Relaxed surfaces of SrPd2Bi (Pmmn)

Miller indices refer to the conventional cell with roughly a = 4.8 Å, b = 7.3 Å, c = 5.7 Å. A slab's termination, or an adsorbate's site, needn't be the most stable one. Unless it was free, the lattice is the bulk crystal's, which may come from another functional.

A (001) slab (6 Bi, 12 Pd and 6 Sr atoms), relaxed in r2SCAN+rVV10:
24
Lattice="4.7509 0 0 0 7.0699 0 0 0 30.7355" pbc="T T F"
Sr 1.188 5.302 7.876
Bi 1.188 1.767 8.508
Pd 3.563 0.32 8.918
Pd 3.563 3.215 8.918
Pd 1.188 3.831 10.419
Pd 1.188 6.774 10.419
Bi 3.563 5.302 10.763
Sr 3.563 1.767 11.63
Sr 1.188 5.302 13.423
Bi 1.188 1.767 14.18
Pd 3.563 0.322 14.663
Pd 3.563 3.213 14.663
Pd 1.188 3.857 16.072
Pd 1.188 6.748 16.072
Bi 3.563 5.302 16.556
Sr 3.563 1.767 17.313
Sr 1.188 5.302 19.106
Bi 1.188 1.767 19.973
Pd 3.563 0.296 20.316
Pd 3.563 3.239 20.316
Pd 1.188 3.855 21.818
Pd 1.188 6.75 21.818
Bi 3.563 5.302 22.227
Sr 3.563 1.767 22.859
